Relaxed structures from a DFT study of one Ti atom on free-standing graphene with a divacancy rebuilt as three pentagons and three heptagons

They can include metastable forms and reference structures, such as a clean host or a free molecule. Learned potentials proposed many of the starting structures, and made any amorphous part.

A slab (C70Ti, net moment 4 μB), relaxed in r2SCAN+rVV10:
71
Lattice="14.7285 0 0 -7.3642 12.7552 0 0 0 14" pbc="T T F"
C -0.003 0.003 5.968
C 8.695 0.709 6.247
C 11.236 0.721 6.231
C 2.432 1.221 6.242
C -0.739 1.277 6.224
C 9.944 1.417 6.239
C 12.452 1.499 6.225
C -0.161 2.721 6.222
C 2.368 2.663 6.237
C 7.384 2.833 6.25
C 9.844 2.844 6.241
C 12.249 2.893 6.237
C 1.119 3.385 6.228
C 3.617 3.434 6.247
C -1.267 3.593 6.235
C 8.602 3.553 6.243
C 11.028 3.593 6.241
C 1.163 4.852 6.237
C 3.628 4.87 6.248
C 6.124 4.942 6.249
C -1.263 5.001 6.239
C 8.58 4.979 6.24
C 11.012 5.023 6.238
C 2.401 5.579 6.246
C -2.493 5.729 6.238
C -0.023 5.652 6.239
C 7.348 5.674 6.243
C 9.785 5.738 6.235
C -2.499 7.149 6.235
C -0.016 7.082 6.242
C 7.341 7.104 6.241
C 9.765 7.177 6.229
C -1.24 7.814 6.239
C 1.216 7.776 6.25
C -3.736 7.886 6.229
C 8.527 7.904 6.229
C -1.226 9.228 6.243
C -3.747 9.322 6.229
C 8.485 9.371 6.219
C -2.461 9.949 6.242
C 0.02 9.922 6.25
C 7.203 10.036 6.226
C -4.996 10.092 6.219
C 2.581 11.339 6.249
C 5.09 11.258 6.244
C -4.932 11.534 6.228
C 6.626 11.476 6.229
C 1.331 12.047 6.249
C 3.872 12.035 6.239
C -5.89 12.753 6.227
C 3.743 0.699 6.264
C 6.206 0.707 6.263
C 4.959 1.407 6.266
C 7.438 1.411 6.254
C 4.903 2.806 6.256
C 6.138 3.528 6.252
C 4.865 5.606 6.253
C 2.421 7.018 6.253
C 4.871 7.026 6.26
C 3.647 7.733 6.263
C 6.101 7.755 6.256
C 1.238 9.203 6.252
C 3.664 9.163 6.267
C 6.097 9.162 6.254
C 2.48 9.912 6.257
C 4.886 9.863 6.264
C -2.405 11.348 6.257
C 0.075 11.344 6.253
C -1.158 12.049 6.26
C -3.622 12.056 6.255
Ti -7.362 12.752 8.032

A slab (C70Ti), relaxed in r2SCAN+rVV10:
71
Lattice="14.7285 0 0 -7.3642 12.7552 0 0 0 14" pbc="T T F"
C 6.089 9.152 6.04
C 4.879 9.851 6.038
C 0.022 0.042 6.147
C 4.863 5.598 6.148
C 2.415 7.012 6.146
C 4.868 7.017 6.126
C 7.342 7.099 6.141
C 3.641 7.725 6.125
C 6.098 7.738 6.116
C 8.532 7.907 6.142
C 3.65 9.152 6.114
C 8.503 9.37 6.132
C 2.474 9.909 6.139
C 7.2 10.052 6.073
C 2.579 11.344 6.141
C 5.103 11.263 6.072
C 6.62 11.468 6.113
C 3.861 12.05 6.131
C 1.487 0.007 6.16
C 3.747 0.699 6.165
C 6.208 0.709 6.165
C 8.7 0.712 6.161
C 11.245 0.721 6.152
C 2.431 1.211 6.164
C -0.74 1.293 6.161
C 4.962 1.407 6.165
C 7.44 1.415 6.165
C 9.946 1.419 6.161
C 12.478 1.496 6.158
C -0.169 2.712 6.165
C 2.363 2.656 6.162
C 4.905 2.806 6.163
C 7.386 2.833 6.165
C 9.845 2.846 6.165
C 12.253 2.895 6.165
C 1.116 3.376 6.163
C 3.613 3.429 6.16
C 6.137 3.526 6.163
C -1.27 3.596 6.167
C 8.606 3.552 6.165
C 11.032 3.593 6.165
C 1.161 4.845 6.16
C 3.624 4.861 6.154
C 6.123 4.94 6.156
C -1.265 5.003 6.166
C 8.584 4.979 6.163
C 11.013 5.022 6.166
C 2.396 5.571 6.154
C -2.492 5.732 6.166
C -0.025 5.652 6.163
C 7.35 5.673 6.157
C 9.786 5.736 6.163
C -0.018 7.079 6.162
C -2.497 7.152 6.165
C 9.766 7.178 6.158
C -1.243 7.815 6.165
C 1.215 7.774 6.154
C -3.737 7.892 6.161
C -1.229 9.231 6.165
C 1.236 9.203 6.155
C -3.747 9.325 6.161
C 0.017 9.925 6.163
C -2.461 9.951 6.165
C -5 10.1 6.152
C 0.072 11.344 6.163
C -2.407 11.352 6.165
C -4.946 11.556 6.157
C 1.33 12.048 6.158
C -3.622 12.061 6.164
C -1.16 12.05 6.165
Ti 6.015 10.426 7.962

A slab (C70Ti), relaxed in r2SCAN+rVV10:
71
Lattice="14.7285 0 0 -7.3642 12.7552 0 0 0 14" pbc="T T F"
C 0.02 0 6.24
C 12.478 1.517 6.226
C 5.114 11.239 6.221
C 1.499 0 6.319
C 3.751 0.696 6.34
C 6.208 0.705 6.34
C 8.7 0.712 6.327
C 11.245 0.719 6.255
C 2.426 1.205 6.331
C -0.736 1.302 6.26
C 4.962 1.403 6.341
C 7.443 1.413 6.334
C 9.939 1.426 6.318
C -0.166 2.731 6.311
C 2.362 2.651 6.328
C 4.904 2.804 6.336
C 7.388 2.83 6.333
C 9.845 2.846 6.318
C 12.252 2.926 6.288
C 1.117 3.38 6.323
C 3.614 3.425 6.331
C 6.136 3.522 6.334
C -1.27 3.613 6.306
C 8.605 3.551 6.327
C 11.034 3.605 6.31
C 1.161 4.853 6.325
C 3.626 4.859 6.327
C 6.122 4.935 6.329
C -1.265 5.018 6.324
C 8.582 4.98 6.327
C 11.013 5.033 6.321
C 2.398 5.574 6.325
C 4.864 5.593 6.326
C -2.494 5.742 6.324
C -0.022 5.66 6.328
C 7.35 5.669 6.328
C 9.783 5.743 6.326
C 2.419 7.013 6.322
C 4.87 7.014 6.319
C -0.014 7.087 6.329
C 7.342 7.096 6.325
C -2.501 7.162 6.329
C 9.762 7.181 6.326
C 3.649 7.722 6.315
C 6.099 7.738 6.318
C -1.241 7.821 6.33
C 1.218 7.776 6.324
C -3.738 7.897 6.328
C 8.525 7.903 6.323
C 6.093 9.142 6.299
C -1.228 9.233 6.333
C 1.241 9.205 6.322
C 3.669 9.151 6.302
C -3.75 9.33 6.33
C 8.481 9.375 6.319
C 4.888 9.829 6.28
C 0.024 9.926 6.33
C 2.48 9.91 6.312
C -2.46 9.952 6.335
C 7.198 10.025 6.305
C -5.002 10.104 6.326
C 0.079 11.343 6.332
C 2.575 11.33 6.313
C -2.402 11.352 6.339
C 6.629 11.453 6.255
C -4.938 11.55 6.33
C 1.335 12.044 6.325
C 3.88 12.036 6.252
C -3.614 12.06 6.339
C -1.156 12.051 6.34
Ti 5.562 12.752 7.779

A slab (C70Ti, net moment 4 μB), relaxed in r2SCAN+rVV10:
71
Lattice="14.7285 0 0 -7.3642 12.7552 0 0 0 14" pbc="T T F"
Ti -6.463 11.2 6.222
C 1.494 0.019 7.742
C 3.762 0.712 7.693
C 6.217 0.716 7.676
C 8.705 0.717 7.674
C 11.25 0.726 7.677
C 2.447 1.227 7.689
C -0.751 1.303 7.683
C 4.977 1.419 7.674
C 7.451 1.421 7.671
C 9.953 1.423 7.674
C 12.47 1.504 7.674
C -0.171 2.709 7.675
C 2.367 2.663 7.677
C 4.91 2.816 7.668
C 7.392 2.841 7.668
C 9.847 2.851 7.671
C 12.249 2.906 7.67
C 1.113 3.377 7.676
C 3.62 3.437 7.671
C 6.143 3.537 7.667
C -1.275 3.601 7.671
C 8.608 3.559 7.669
C 11.03 3.601 7.67
C 1.158 4.848 7.674
C 3.627 4.869 7.67
C 6.123 4.948 7.67
C -1.268 5.004 7.672
C 8.582 4.989 7.671
C 11.012 5.03 7.671
C 2.393 5.576 7.673
C 4.862 5.607 7.671
C -2.495 5.734 7.673
C -0.026 5.654 7.674
C 7.349 5.682 7.674
C 9.782 5.745 7.674
C 2.41 7.014 7.673
C 4.861 7.027 7.677
C -0.02 7.081 7.676
C 7.34 7.108 7.683
C -2.5 7.157 7.678
C 9.76 7.184 7.68
C 3.637 7.73 7.675
C -1.245 7.818 7.679
C 1.21 7.775 7.675
C 6.088 7.758 7.69
C -3.735 7.896 7.683
C 8.522 7.901 7.687
C -1.229 9.233 7.683
C 1.232 9.205 7.675
C 3.649 9.156 7.676
C 6.066 9.153 7.711
C -3.737 9.326 7.691
C 8.482 9.384 7.748
C 0.02 9.928 7.679
C 2.472 9.912 7.674
C 4.869 9.853 7.693
C -2.46 9.954 7.691
C -5.002 10.103 7.75
C 0.08 11.35 7.678
C 2.579 11.34 7.676
C 5.08 11.252 7.69
C -2.397 11.363 7.696
C 6.602 11.473 7.743
C 3.877 12.038 7.68
C -3.594 12.079 7.716
C -1.15 12.059 7.682
C 1.336 12.05 7.676
C -0.012 0.022 7.761
C 7.174 10.054 7.774
C -4.928 11.571 7.778

A slab (C70), relaxed in r2SCAN+rVV10:
70
Lattice="14.7285 0 0 -7.3642 12.7552 0 0 0 14" pbc="T T F"
C 1.49 0.002 6.995
C 3.749 0.695 6.974
C 6.209 0.704 6.966
C 8.703 0.71 6.975
C 11.253 0.719 6.99
C 2.42 1.198 6.99
C -0.745 1.293 7.003
C 4.96 1.403 6.971
C 7.445 1.412 6.97
C 9.951 1.418 6.981
C 12.475 1.498 6.997
C -0.173 2.695 7.012
C 2.359 2.652 7.004
C 4.903 2.806 6.986
C 7.388 2.831 6.978
C 9.845 2.844 6.985
C 12.249 2.901 7.002
C 1.116 3.369 7.017
C 3.612 3.427 7.003
C 6.133 3.526 6.988
C -1.274 3.595 7.014
C 8.604 3.551 6.984
C 11.031 3.596 6.996
C 1.161 4.843 7.027
C 3.626 4.862 7.019
C 6.12 4.94 7.004
C -1.266 4.997 7.02
C 8.58 4.984 6.995
C 11.012 5.026 7.003
C 2.397 5.572 7.03
C 4.864 5.602 7.019
C -2.496 5.73 7.014
C -0.023 5.65 7.028
C 7.348 5.678 7.004
C 9.781 5.743 7.001
C 2.418 7.013 7.034
C 4.87 7.025 7.029
C -0.014 7.075 7.026
C 7.341 7.106 7.013
C -2.501 7.154 7.012
C 9.761 7.183 7.005
C 3.648 7.73 7.034
C -1.244 7.814 7.016
C 1.217 7.771 7.029
C 6.099 7.758 7.024
C -3.738 7.893 7.005
C 8.524 7.912 7.008
C -1.228 9.228 7.002
C 1.242 9.203 7.016
C 3.668 9.161 7.027
C 6.092 9.161 7.023
C -3.749 9.328 6.997
C 8.48 9.386 7.007
C -2.461 9.948 6.99
C 0.025 9.924 7
C 2.483 9.912 7.015
C 4.887 9.857 7.023
C -5.004 10.106 6.996
C 7.194 10.057 7.012
C 0.082 11.343 6.982
C 2.589 11.339 6.999
C 5.112 11.259 7.01
C -2.403 11.352 6.974
C 6.621 11.47 7.006
C -4.942 11.553 6.988
C -1.154 12.05 6.97
C 1.339 12.045 6.983
C 3.888 12.037 6.998
C -3.613 12.059 6.973
C 7.362 12.754 7.001
